Relaxed structures: Ni3ZnO7

Biaxial strain was applied to Ni3ZnO7 in the (0001) plane. Positive strain is tensile. Indices refer to the conventional cell of the ordered crystal (R-3). The atoms and the rest of the lattice relaxed, so that the only stress is the imposed one.

Ni3ZnO7 (R-3), relaxed in PBEsol (VASP):
{"group": "R-3", "cell": {"a": 7.409, "c": 13.924}, "sites": [["Ni", "18f", 0.0473, 0.8075, 0.6666], ["O", "6c", 0, 0, 0.2638], ["O", "18f", 0.0457, 0.8083, 0.4005], ["O", "18f", 0.0535, 0.7873, 0.926], ["Zn", "6c", 0, 0, 0.1222]]}

Ni3ZnO7 (R-3), relaxed in r2SCAN (VASP):
{"group": "R-3", "cell": {"a": 7.392, "c": 14.03}, "sites": [["Ni", "18f", 0.0474, 0.8072, 0.6663], ["O", "6c", 0, 0, 0.2645], ["O", "18f", 0.0454, 0.8076, 0.4008], ["O", "18f", 0.0536, 0.7889, 0.9267], ["Zn", "6c", 0, 0, 0.1246]]}

Ni3ZnO7 (R-3), -1% biaxial strain in the (0001) plane, relaxed in HSE06 (VASP):
{"group": "R-3", "cell": {"a": 7.272, "c": 14.458}, "sites": [["Ni", "18f", 0.0478, 0.8071, 0.6664], ["O", "6c", 0, 0, 0.2659], ["O", "18f", 0.0449, 0.8071, 0.3987], ["O", "18f", 0.0531, 0.7893, 0.9293], ["Zn", "6c", 0, 0, 0.1288]]}

Ni3ZnO7 (R-3), -1% biaxial strain in the (0001) plane, relaxed in PBEsol (VASP):
{"group": "R-3", "cell": {"a": 7.334, "c": 14.089}, "sites": [["Ni", "18f", 0.0475, 0.8073, 0.6665], ["O", "6c", 0, 0, 0.264], ["O", "18f", 0.0456, 0.8082, 0.4006], ["O", "18f", 0.0537, 0.7877, 0.926], ["Zn", "6c", 0, 0, 0.1246]]}

Ni3ZnO7 (R-3), -1% biaxial strain in the (0001) plane, relaxed in r2SCAN (VASP):
{"group": "R-3", "cell": {"a": 7.318, "c": 14.192}, "sites": [["Ni", "18f", 0.0477, 0.807, 0.6662], ["O", "6c", 0, 0, 0.2648], ["O", "18f", 0.0453, 0.8074, 0.4009], ["O", "18f", 0.0537, 0.7894, 0.9267], ["Zn", "6c", 0, 0, 0.1272]]}

Ni3ZnO7 (R-3), +1% biaxial strain in the (0001) plane, relaxed in HSE06 (VASP):
{"group": "R-3", "cell": {"a": 7.419, "c": 14.174}, "sites": [["Ni", "18f", 0.0472, 0.8073, 0.6666], ["O", "6c", 0, 0, 0.2655], ["O", "18f", 0.045, 0.8073, 0.3985], ["O", "18f", 0.053, 0.7883, 0.9293], ["Zn", "6c", 0, 0, 0.1247]]}

Ni3ZnO7 (R-3), +1% biaxial strain in the (0001) plane, relaxed in PBEsol (VASP):
{"group": "R-3", "cell": {"a": 7.483, "c": 13.759}, "sites": [["Ni", "18f", 0.047, 0.8076, 0.6667], ["O", "6c", 0, 0, 0.2636], ["O", "18f", 0.0459, 0.8085, 0.4004], ["O", "18f", 0.0534, 0.7871, 0.926], ["Zn", "6c", 0, 0, 0.1199]]}

Ni3ZnO7 (R-3), +1% biaxial strain in the (0001) plane, relaxed in r2SCAN (VASP):
{"group": "R-3", "cell": {"a": 7.465, "c": 13.876}, "sites": [["Ni", "18f", 0.0472, 0.8073, 0.6664], ["O", "6c", 0, 0, 0.2643], ["O", "18f", 0.0455, 0.8077, 0.4008], ["O", "18f", 0.0535, 0.7885, 0.9267], ["Zn", "6c", 0, 0, 0.1224]]}

Ni3ZnO7 (R-3), +2% biaxial strain in the (0001) plane, relaxed in HSE06 (VASP):
{"group": "R-3", "cell": {"a": 7.492, "c": 14.035}, "sites": [["Ni", "18f", 0.047, 0.8074, 0.6667], ["O", "6c", 0, 0, 0.2653], ["O", "18f", 0.0452, 0.8073, 0.3984], ["O", "18f", 0.0529, 0.788, 0.9294], ["Zn", "6c", 0, 0, 0.1227]]}

Ni3ZnO7 (R-3), +2% biaxial strain in the (0001) plane, relaxed in PBEsol (VASP):
{"group": "R-3", "cell": {"a": 7.557, "c": 13.606}, "sites": [["Ni", "18f", 0.0468, 0.8077, 0.6668], ["O", "6c", 0, 0, 0.2635], ["O", "18f", 0.046, 0.8086, 0.4002], ["O", "18f", 0.0533, 0.7872, 0.9261], ["Zn", "6c", 0, 0, 0.1177]]}

Ni3ZnO7 (R-3), +2% biaxial strain in the (0001) plane, relaxed in r2SCAN (VASP):
{"group": "R-3", "cell": {"a": 7.539, "c": 13.727}, "sites": [["Ni", "18f", 0.047, 0.8074, 0.6664], ["O", "6c", 0, 0, 0.2641], ["O", "18f", 0.0456, 0.8078, 0.4007], ["O", "18f", 0.0534, 0.7883, 0.9267], ["Zn", "6c", 0, 0, 0.1204]]}

Ni3ZnO7 (R-3), +2% biaxial strain in the (0001) plane, other dimensions held, relaxed in HSE06 (VASP):
{"group": "R-3", "cell": {"a": 7.492, "c": 14.314}, "sites": [["Ni", "18f", 0.0474, 0.8075, 0.6671], ["O", "6c", 0, 0, 0.2652], ["O", "18f", 0.045, 0.8078, 0.3968], ["O", "18f", 0.0521, 0.7882, 0.9304], ["Zn", "6c", 0, 0, 0.1236]]}

Ni3ZnO7 (R-3), +2% biaxial strain in the (0001) plane, other dimensions held, relaxed in PBEsol (VASP):
{"group": "R-3", "cell": {"a": 7.557, "c": 13.923}, "sites": [["Ni", "18f", 0.0472, 0.8078, 0.6673], ["O", "6c", 0, 0, 0.2632], ["O", "18f", 0.0457, 0.8091, 0.3983], ["O", "18f", 0.0524, 0.7873, 0.9273], ["Zn", "6c", 0, 0, 0.1191]]}

Ni3ZnO7 (R-3), +2% biaxial strain in the (0001) plane, other dimensions held, relaxed in r2SCAN (VASP):
{"group": "R-3", "cell": {"a": 7.539, "c": 14.035}, "sites": [["Ni", "18f", 0.0473, 0.8075, 0.667], ["O", "6c", 0, 0, 0.2638], ["O", "18f", 0.0453, 0.8083, 0.3988], ["O", "18f", 0.0525, 0.7886, 0.9279], ["Zn", "6c", 0, 0, 0.1214]]}
